Crystal record: Be3NBi (Pmmm)

This crystal was modelled from Be3PAs (Pmm2; itself a randomly generated crystal) by replacing As by Bi, then replacing P by N.

VASP relaxed the cell in PBE, with PBE PAW potentials (Be, N, Bi_d), a 520 eV cutoff, Gaussian smearing of 0.1 eV. A copy was also relaxed with the machine-learned potential PET-OMat-S.

Computing times, on virtual CPUs of a shared server
Method | k-points | One run
PBE (VASP) | 10×10×7 | 50 s on 1 CPU
LAK (VASP) | 10×10×7 | 3 min on 1 CPU
PET-OMat-S | n/a | under 1 s on 1 CPU
One run is the wall time to compute the 5-atom cell from scratch, at fixed geometry with those k-points, plus any analysis of its bands, orbitals and charges, which differs between methods.

An atom moved by 1.0 Å as the cell relaxed, so its bonds may not be those that it was built with. The cell's proportions changed by 40% as it relaxed. A machine-learned potential finds that this structure, once disturbed, distorts and gains at least 239 meV per atom. The density of states is a broadened average over interpolated bands, and can be 20% or more from the value at the Fermi level itself.

The crystal is orthorhombic (Pmmm). Its primitive cell in JSON:
{"lattice_angstrom": [[2.9205, 0.0, 0.0], [0.0, 3.4184, 0.0], [0.0, 0.0, 6.5823]], "species": ["Be", "Be", "Be", "N", "Bi"], "fractional": [[0.0, 0.0, 0.3288], [0.5, 0.5, 0.1678], [0.5, 0.5, 0.4897], [0.0, 0.5, 0.3288], [0.5, 0.0, 0.8288]]}

Property | PBE | PET-OMat-S
Formation energy (eV/atom) | 0.081 | 0.027
Volume per atom (Å³) | 13.14 | 13.07
Bulk modulus (GPa) | n/a | 94
Density of states at E_F (states/eV per atom) | 0.28 | n/a

It has no band gap in PBE.

At 0 K, PET-OMat-S finds it unstable, with imaginary vibration in a supercell of 20 atoms (down to 396i cm⁻¹). In PBE it is unstable against its elements.